Relaxed structures: amorphous Sb60Ge5Te35

A learned potential made each cell by melting and quenching, and DFT then relaxed it at 0 K.

A cell of the glass, with its volume free (5 Ge, 60 Sb and 35 Te atoms), relaxed in r2SCAN+rVV10:
100
Lattice="14.9926 0 0 0 14.9926 0 0 0 14.9926" pbc="T T T"
Sb 2.624 0.548 0.218
Ge 11.952 7.453 0.225
Sb 2.225 9.558 0.177
Sb 13.176 9.846 0.395
Sb 6.893 14.947 0.715
Te 14.512 3.743 0.834
Te 7.338 11.632 0.933
Te 9.506 8.085 1.021
Te 6.631 2.795 1.333
Te 10.363 4.197 1.273
Sb 3.893 3.693 1.382
Sb 13.383 1.284 1.759
Ge 5.055 6.119 2.037
Sb 1.392 6.481 1.97
Sb 9.432 0.764 2.08
Sb 12.59 5.642 2.213
Sb 0.146 9.026 2.293
Sb 4.092 9.99 2.34
Te 10.953 13.352 2.527
Sb 0.344 12.678 2.637
Sb 1.044 0.506 2.676
Sb 9.04 11.256 3.172
Te 5.236 14.275 3.191
Te 7.427 5.776 3.29
Sb 3.453 7.557 3.713
Te 12.432 9.164 3.8
Sb 0.461 4.676 4.062
Te 3.302 3.653 4.224
Sb 2.636 11.774 4.217
Sb 6.935 8.866 4.412
Sb 5.935 1.697 4.49
Te 8.79 1.456 4.829
Sb 7.481 12.98 4.933
Te 10.725 5.292 5.069
Te 13.37 1.717 5.164
Sb 14.403 13.08 5.336
Sb 11.784 14.271 5.423
Sb 1.362 9.4 5.453
Sb 6.081 4.968 5.657
Te 5.629 11.058 5.837
Sb 13.691 10.433 5.999
Sb 2.378 0.011 6.203
Sb 9.248 8.73 6.221
Sb 14.987 6.439 6.267
Sb 12.147 7.396 6.354
Te 9.818 11.517 6.401
Sb 5.306 7.63 6.526
Sb 11.6 3.205 6.774
Sb 5.083 0.699 7.143
Sb 0.849 2.142 7.583
Sb 8.249 5.472 7.657
Sb 4.347 3.396 7.821
Te 2.13 12.829 7.987
Sb 13.813 4.538 8.147
Sb 8.534 13.879 8.24
Sb 2.342 9.387 8.282
Sb 7.483 8.123 8.502
Te 12.331 14.556 8.515
Sb 2.713 6.515 8.685
Sb 13.857 11.804 9.024
Sb 6.575 11.917 9.112
Sb 12.13 6.544 9.356
Ge 14.42 0.846 9.523
Te 14.815 8.974 9.472
Sb 6.457 4.243 9.613
Ge 10.056 4.869 9.63
Te 11.161 10.77 9.587
Te 7.495 1.162 9.674
Sb 4.312 13.618 9.846
Te 2.551 2.577 9.91
Sb 10.327 2.166 10.034
Te 5.077 6.783 10.229
Sb 10.037 13.29 10.673
Te 13.207 2.779 10.91
Sb 1.044 5.274 10.914
Te 3.462 11.248 11.182
Sb 1.187 14.534 11.21
Te 8.827 6.164 11.622
Te 14.045 12.726 11.727
Sb 7.49 12.3 11.816
Sb 11.72 9.517 12.118
Te 7.843 9.527 12.182
Te 4.951 3.541 12.528
Sb 9.327 2.635 12.704
Te 4.919 14.876 12.715
Sb 11.892 6.167 12.799
Sb 14.597 9.732 12.818
Te 14.739 6.794 13.212
Sb 0.593 1.464 13.338
Sb 3.639 7.788 13.263
Sb 2.635 5.045 13.384
Sb 4.666 12.228 13.555
Te 9.245 0.078 13.728
Sb 7.306 4.657 13.702
Te 10.943 11.711 13.714
Sb 11.853 3.411 13.936
Te 13.41 14.949 14.272
Ge 8.946 10.147 14.469
Te 5.951 7.353 14.811
Te 2.17 12.705 14.899

A cell of the glass, with its volume free (5 Ge, 60 Sb and 35 Te atoms), relaxed in r2SCAN+rVV10:
100
Lattice="14.9156 0 0 0 14.9156 0 0 0 14.9156" pbc="T T T"
Sb 1.787 1.093 0.056
Te 10.167 13.316 0.389
Sb 6.167 0.155 0.677
Sb 9.444 2.676 0.742
Sb 7.657 10.938 0.936
Sb 5.817 8.688 0.957
Te 13.405 1.167 1.087
Sb 14.304 11.971 1.069
Sb 1.681 3.558 1.602
Te 12.38 5.745 1.602
Te 14.388 7.721 1.569
Sb 3.775 12.16 1.781
Sb 10.89 0.714 2.423
Te 5.74 3.12 2.359
Ge 3.307 8.956 2.412
Sb 7.386 6.775 2.481
Te 3.312 14.837 2.601
Sb 9.634 8.543 2.706
Sb 14.05 3.164 3.124
Te 3.072 6.398 3.082
Sb 0.726 10.33 3.198
Sb 11.67 11.269 3.166
Sb 0.274 14.158 3.28
Te 7.978 14.688 3.522
Sb 9.355 4.258 3.618
Te 5.66 11.899 3.962
Sb 11.134 6.541 4.141
Ge 6.418 1.742 4.422
Ge 4.577 9.601 4.504
Sb 12.486 13.637 4.615
Sb 9.202 10.625 4.68
Ge 0.269 1.41 4.814
Sb 11.459 2.611 4.752
Sb 13.326 9.586 4.869
Sb 4.926 5.471 5.034
Te 2.598 2.55 5.121
Sb 1.52 12.393 5.177
Te 6.462 7.916 5.368
Sb 4.409 0.478 5.807
Te 14.096 5.17 5.81
Sb 9.471 13.813 5.829
Sb 1.232 7.402 5.853
Sb 7.738 3.5 5.987
Sb 13.929 11.914 6.515
Te 3.042 9.801 6.655
Te 9.614 1.582 6.976
Sb 10.61 9.731 7.023
Sb 13.916 1.167 7.181
Sb 9.584 7.087 7.237
Sb 3.07 5.618 7.277
Te 7.272 12.674 7.396
Sb 0.292 3.628 7.938
Te 5.109 2.095 8.101
Sb 1.363 14.693 8.135
Sb 4.647 7.831 8.229
Te 0 8.479 8.238
Sb 12.621 6.735 8.307
Te 11.343 13.647 8.688
Te 4.459 12.514 8.887
Sb 9.127 11.341 9.14
Te 10.886 3.689 9.489
Te 6.337 5.444 9.473
Sb 2.768 1.888 9.756
Te 6.965 9.561 9.823
Sb 13.348 11.888 9.881
Sb 8.571 7.234 10.038
Sb 13.494 4.585 10.116
Sb 6.139 14.604 10.125
Sb 2.593 8.464 10.238
Sb 9.777 0.284 10.55
Te 11.684 8.521 10.471
Te 2.234 11.867 10.531
Sb 0.244 13.961 10.675
Te 2.202 5.723 10.924
Sb 4.964 3.953 11.658
Te 8.123 13.043 11.676
Te 7.341 2.358 11.801
Te 3.778 14.783 11.83
Sb 9.867 4.726 12.018
Sb 12.125 0.855 12.083
Te 0.116 9.1 12.329
Te 4.378 9.769 12.289
Te 11.927 11.725 12.35
Sb 12.051 6.572 12.51
Te 0.69 2.523 12.572
Sb 6.662 7.829 13.206
Sb 8.671 9.956 13.299
Sb 2.274 6.444 13.661
Sb 11.633 3.14 13.801
Sb 8.515 0.514 13.945
Sb 4.414 1.725 13.872
Ge 12.482 13.817 13.984
Te 4.811 5.265 14.239
Sb 2.196 9.681 14.174
Te 1.519 12.505 14.186
Sb 0.107 4.657 14.354
Sb 13.238 9.613 14.511
Sb 5.597 12.457 14.458
Sb 10.449 8.034 14.562
Te 8.469 5.894 14.728

A cell of the glass, with its volume free (5 Ge, 60 Sb and 35 Te atoms), relaxed in r2SCAN+rVV10:
100
Lattice="14.9851 0 0 0 14.9851 0 0 0 14.9851" pbc="T T T"
Te 10.021 9.573 0.086
Sb 13.143 2.622 0.257
Te 6.76 7.095 0.367
Sb 11.839 13.369 0.713
Te 4.834 3.934 0.846
Sb 2.321 9.94 1.122
Sb 12.737 9.17 1.23
Sb 14.779 13.31 1.152
Sb 0.444 6.163 1.356
Sb 9.232 7.405 1.882
Sb 2.987 2.248 2.196
Te 6.847 0.444 2.361
Sb 11.91 4.38 2.387
Sb 11.066 11.162 2.536
Te 14.901 0.995 2.646
Sb 8.67 4.381 2.734
Sb 8.382 13.047 2.722
Te 3.552 13.298 2.741
Te 11.041 0.901 3.038
Sb 11.981 7.207 3.233
Sb 6.131 11.142 3.177
Sb 14.865 10.687 3.367
Sb 1.431 4.349 3.502
Te 3.999 8.832 3.457
Te 6.062 5.309 3.697
Te 8.156 9.148 4.184
Sb 4.408 0.708 4.339
Sb 8.66 1.926 4.377
Sb 2.088 6.962 4.49
Te 12.837 12.287 4.604
Sb 1.529 12.754 4.591
Sb 13.192 1.039 4.882
Ge 13.018 3.801 4.917
Sb 9.738 6.246 5.609
Te 8.624 13.25 5.551
Te 5.926 3.244 5.676
Sb 13.949 6.475 5.728
Sb 6.111 7.899 5.905
Sb 0.229 9.317 5.893
Sb 5.906 12.321 5.899
Te 2.153 0.6 6.157
Te 10.568 3.584 6.178
Sb 2.842 10.695 6.172
Sb 2.689 3.418 6.631
Te 2.993 6.624 7.157
Sb 11.719 7.517 7.266
Sb 13.237 10.84 7.353
Te 14.909 3.308 7.537
Sb 7.63 6.038 7.589
Sb 9.166 10.019 7.711
Te 11.352 14.586 7.685
Sb 6.287 10.205 7.803
Te 6.457 1.016 7.974
Sb 14.597 13.307 8.146
Sb 4.261 13.989 8.253
Sb 0.209 6.063 8.38
Te 2.028 11.833 8.672
Sb 11.903 2.139 8.764
Sb 8.908 13.68 9.014
Sb 5.855 3.342 9.48
Te 12.196 5.754 9.491
Te 8.702 7.826 9.46
Te 14.657 9.187 9.546
Sb 2.989 3.362 9.57
Te 2.587 0.577 10.12
Te 9.885 11.296 10.131
Te 9.591 2.564 10.293
Sb 5.744 12.906 10.607
Sb 13.468 12.469 10.736
Te 3.243 6.773 10.799
Te 13.725 1.691 10.985
Sb 12.453 8.207 10.985
Sb 9.357 0.075 11.539
Te 7.251 5.552 11.677
Sb 3.929 10.873 11.681
Ge 4.581 14.955 11.833
Sb 6.161 2.109 12.072
Sb 0.04 4.824 12.14
Te 6.4 9.442 12.134
Sb 0.996 12.774 12.166
Sb 12.157 14.533 12.27
Sb 12.393 3.732 12.514
Sb 1.641 8.469 12.525
Ge 5.172 6.927 12.722
Sb 14.097 7.254 13.221
Ge 8.497 7.399 13.225
Sb 3.707 3.022 13.355
Te 11.518 11.802 13.391
Sb 0.631 0.065 13.93
Te 7.782 12.909 13.878
Te 0.085 10.924 14.121
Sb 3.534 0.263 14.329
Te 10.369 5.741 14.467
Sb 3.967 11.748 14.478
Ge 7.029 0.457 14.59
Te 9.597 1.517 14.668
Sb 0.757 3.808 14.763
Sb 8.126 3.955 14.857
Sb 6.527 10.521 14.883
Sb 2.794 7.36 14.979

A cell of the glass, with its volume free (5 Ge, 60 Sb and 35 Te atoms), relaxed in r2SCAN+rVV10:
100
Lattice="14.9186 0 0 0 14.9186 0 0 0 14.9186" pbc="T T T"
Sb 6.258 2.098 0.133
Ge 2.933 14.236 0.109
Sb 5.158 8.71 0.222
Te 4.729 5.71 0.56
Sb 7.467 12.934 0.751
Sb 10.567 11.334 0.864
Te 10.147 2.36 1.074
Sb 13.39 3.259 1.115
Sb 1.467 3.331 1.239
Sb 8.804 4.86 1.188
Te 2.068 6.276 1.255
Te 0.923 0.381 1.415
Sb 7.921 8.345 1.366
Te 1.737 10.926 1.436
Sb 12.866 6.117 1.651
Sb 14.125 12.18 1.814
Ge 3.998 12.705 1.779
Te 5.947 0.042 2.223
Sb 13.013 9.551 2.255
Sb 11.231 13.748 2.408
Sb 8.344 10.895 2.661
Te 4.36 9.171 2.923
Sb 10.363 6.419 3.089
Sb 4.589 3.005 3.333
Sb 9.216 0.794 3.36
Sb 5.959 6.79 3.502
Sb 0.631 8.577 3.464
Sb 13.535 0.953 3.703
Te 7.219 3.856 3.728
Te 14.215 6.164 4.242
Te 2.475 13.638 4.43
Te 11.358 9.795 4.548
Te 3.557 5.455 4.642
Sb 14.316 13.087 4.651
Te 0.858 2.362 4.899
Te 11.309 4.216 4.985
Sb 11.428 12.589 5.032
Sb 11.246 1.328 5.48
Sb 2.91 10.982 5.507
Te 7.698 7.714 5.584
Te 0.086 10.123 5.761
Sb 4.763 1.696 6
Te 7.818 14.195 6.026
Te 5.911 11.41 6.167
Sb 7.709 2.091 6.534
Sb 1.748 0.531 6.868
Ge 4.251 4.19 6.883
Te 3.482 8.098 7.27
Sb 13.709 3.694 7.441
Sb 9.963 5.09 7.368
Sb 14.389 6.561 7.477
Sb 11.54 7.52 7.491
Te 13.91 14.773 7.497
Sb 6.21 8.991 7.722
Sb 9.891 13.23 7.758
Te 9.154 10.477 7.918
Te 2.349 12.073 8.061
Te 12.89 10.975 8.23
Sb 2.339 5.143 8.533
Sb 6.312 5.107 8.474
Sb 5.185 12.77 8.581
Te 0.963 2.721 9.036
Sb 7.49 2.559 9.354
Sb 4.757 1.742 9.541
Sb 11.768 4.23 9.496
Ge 2.707 9.542 9.476
Sb 14.303 12.849 9.737
Te 11.146 1.532 9.927
Te 8.101 7.342 9.913
Te 8.015 13.72 10.046
Sb 14.201 7.729 10.231
Sb 10.79 10.588 10.288
Sb 11.215 7.649 10.397
Te 5.105 10.555 10.374
Sb 4.458 4.411 10.638
Te 2.109 14.417 10.939
Sb 0.278 10.27 11.374
Te 3.118 7.289 11.555
Te 12.263 13.354 11.724
Sb 4.9 14.771 11.71
Sb 9.405 4.593 11.94
Sb 8.283 11.575 11.873
Sb 0.568 5.953 12.118
Sb 0.036 1.685 12.191
Sb 6.832 7.541 12.437
Sb 10.46 2.004 12.69
Te 7.622 0.819 12.897
Sb 6.725 4.725 12.951
Te 13.146 3.757 13.201
Sb 2.395 9.384 13.345
Te 13.173 9.877 13.298
Sb 1.311 12.95 13.255
Sb 2.253 3.171 13.374
Sb 9.286 8.513 13.736
Sb 9.788 13.236 13.665
Ge 4.012 1.201 13.848
Sb 10.662 6.029 14.113
Sb 13.962 14.608 14.06
Te 5.36 11.729 14.27
Sb 0.163 7.835 14.37

A cell of the glass, with its volume free (5 Ge, 60 Sb and 35 Te atoms), relaxed in r2SCAN+rVV10:
100
Lattice="14.9565 0 0 0 14.9565 0 0 0 14.9565" pbc="T T T"
Sb 11.928 9.549 0.081
Sb 10.304 13.662 0.292
Sb 1.235 14.849 0.371
Te 10.485 6.883 0.514
Te 2.643 4.592 0.568
Te 6.153 6.293 0.792
Sb 8.079 0.572 1.148
Ge 2.493 7.212 1.154
Te 1.721 10.603 1.247
Sb 14.826 6.909 1.663
Sb 14.474 12.958 1.74
Sb 12.752 4.47 1.762
Te 4.91 13.042 1.779
Te 9.031 11.124 2.06
Sb 8.554 4.534 2.225
Sb 3.304 0.345 2.424
Sb 12.036 14.393 2.502
Te 14.459 2.34 2.575
Sb 13.388 9.286 2.578
Te 5.743 9.61 2.646
Te 6.408 2.782 2.81
Te 10.675 2.591 2.958
Sb 1.925 3.644 3.133
Sb 8.668 8.358 3.35
Ge 3.27 11.476 3.377
Sb 3.602 7.91 3.541
Sb 11.536 7.341 3.779
Sb 7.34 13.406 3.758
Sb 11.335 11.919 3.883
Sb 4.878 5.219 4.053
Te 0.864 6.024 4.276
Te 1.882 13.748 4.423
Te 7.328 6.09 5.024
Te 5.763 0.457 5.271
Sb 9.78 13.983 5.252
Sb 5.818 11.326 5.441
Sb 9.614 2.289 5.785
Te 8.667 9.84 5.772
Te 1.658 10.095 5.752
Te 13.856 0.319 5.932
Sb 10.396 5.102 5.965
Sb 13.084 3.981 6.217
Te 12.001 8.637 6.278
Te 1.952 2.715 6.363
Sb 3.957 13.6 6.441
Sb 13.083 12.622 6.486
Sb 4.393 4.094 6.779
Sb 4.122 9.138 6.923
Sb 14.535 7.753 7.079
Sb 11.939 1.677 7.503
Sb 7.608 8.011 7.728
Sb 0.51 11.785 7.815
Te 7.506 2.42 7.885
Te 3.084 6.356 8.047
Sb 9.197 13.582 8.036
Te 6.702 12.179 8.22
Sb 10.82 11.238 8.358
Sb 2.177 0.75 8.507
Sb 9.876 6.337 8.515
Te 13.795 5.354 8.623
Ge 1.306 4.238 9.291
Sb 14.114 9.618 9.266
Sb 3.475 10.655 9.326
Sb 8.454 10.053 9.64
Sb 5.878 0.416 9.736
Sb 4.004 2.633 9.847
Sb 8.283 4.287 9.837
Te 0.046 1.929 10.159
Sb 5.179 6.496 10.171
Sb 1.595 8.505 10.231
Te 13.051 13.968 10.155
Te 10.869 3.296 10.499
Sb 5.584 9.344 10.815
Sb 11.679 11.623 11.138
Sb 9.873 0.199 11.152
Te 3.548 14.017 11.176
Sb 12.378 7.216 11.32
Te 0.951 5.526 11.673
Te 10.205 8.931 11.873
Sb 7.399 1.44 11.978
Te 9.109 12.564 12.076
Sb 2.6 1.501 12.227
Te 7.771 6.377 12.261
Sb 0.696 11.837 12.387
Sb 3.614 5.798 12.518
Ge 1.042 9.24 12.736
Sb 13.781 14.839 12.74
Sb 10.998 5.073 12.894
Te 11.252 0.925 13.644
Te 5.002 9.767 13.583
Sb 6.407 4.187 13.734
Sb 13.898 7.907 13.696
Ge 2.971 8.127 13.835
Sb 6.427 14.477 13.898
Te 13.365 3.944 13.986
Sb 13.354 12.211 14.099
Sb 2.725 12.547 14.323
Te 4.554 1.552 14.49
Sb 7.987 8.124 14.535
Sb 8.905 3.097 14.699

A cell of the glass, with its volume free (5 Ge, 60 Sb and 35 Te atoms), relaxed in r2SCAN+rVV10:
100
Lattice="15.0523 0 0 0 15.0523 0 0 0 15.0523" pbc="T T T"
Sb 8.536 6.658 0.058
Sb 13.673 14.446 0.394
Sb 1.024 7.173 0.562
Te 9.762 10.889 0.689
Sb 6.645 15.013 0.722
Sb 2.417 1.533 0.759
Te 0.037 9.723 1.475
Ge 13.031 1.764 1.611
Te 14.153 5.482 1.825
Sb 1.581 14.19 2.163
Te 5.285 1.892 2.278
Sb 5.302 12.671 2.387
Te 2.843 6.524 2.681
Te 6.753 7.934 2.737
Te 9.033 14.891 2.741
Te 8.735 3.97 2.805
Sb 6.067 5.152 2.821
Te 10.884 7.154 2.937
Sb 3.416 10.467 2.957
Ge 14.849 0.995 3.134
Sb 9.546 9.634 3.342
Ge 11.374 1.939 3.566
Sb 3.727 14.43 4.103
Te 1.655 2.604 4.2
Sb 11.922 11.063 4.191
Sb 7.587 12.375 4.249
Sb 7.499 1.688 4.293
Sb 1.001 5.351 4.505
Sb 4.748 8.577 4.644
Te 12.875 15 4.6
Sb 13.398 8.65 4.778
Te 12.818 3.971 4.946
Sb 0.23 12.428 5.006
Sb 10.051 5.279 5.144
Sb 3.018 11.919 5.404
Sb 4.871 3.227 5.997
Te 7.237 6.224 5.991
Te 6.208 10.546 6.117
Te 6.449 14.298 6.052
Te 3.148 5.423 6.505
Ge 14.775 10.223 6.457
Sb 9.411 9.07 6.606
Te 9.239 2.506 6.677
Te 10.747 11.576 6.715
Sb 11.772 7.388 6.771
Sb 2.034 9.071 7.229
Sb 0.507 1.622 7.268
Sb 12.693 2.364 7.367
Sb 0.052 13.819 7.497
Te 3.827 1.291 7.788
Sb 6.935 4.096 7.865
Sb 8.569 14.827 7.873
Sb 5.537 8.178 8.316
Sb 2.683 13.048 8.466
Sb 0.683 6.923 8.59
Sb 13.807 11.125 8.803
Sb 13.228 8.293 9.064
Te 9.649 6.001 9.254
Sb 8.327 8.545 9.281
Te 8.013 12.009 9.337
Te 13.19 4.083 9.54
Te 11.891 14.655 9.462
Sb 6.441 0.756 9.626
Sb 1.647 10.587 9.647
Sb 2.442 3.487 9.727
Te 4.931 5.739 9.71
Sb 5.409 13.071 10.04
Te 0.395 1.418 10.181
Sb 10.246 1.783 10.442
Te 4.712 9.815 10.495
Sb 2.558 14.587 10.952
Sb 11.74 6.752 11.062
Ge 1.554 7.464 11.185
Sb 12.116 12.737 11.511
Te 8.222 4.223 11.716
Sb 8.321 0.105 11.788
Te 4.341 2.965 11.814
Te 0.836 4.938 11.877
Sb 9.275 12.294 11.901
Sb 10.253 9.182 12.097
Sb 4.209 7.316 12.293
Te 1.357 12.59 12.568
Sb 11.941 1.714 12.732
Sb 7.628 8.049 12.765
Te 14.379 8.047 12.761
Te 6.056 12.188 13.258
Sb 10.247 5.036 13.473
Sb 7.521 2.094 13.721
Sb 3.072 4.789 13.663
Sb 0.227 1.255 13.905
Sb 11.286 14.223 13.852
Te 4.155 0.096 14.055
Sb 13.798 10.49 14.096
Te 3.759 9.045 14.639
Sb 3.49 12.376 14.553
Sb 11.457 8.886 14.701
Sb 13.68 3.567 14.754
Sb 10.152 2.532 14.854
Sb 6.555 9.854 14.901
Te 6.212 5.017 14.993
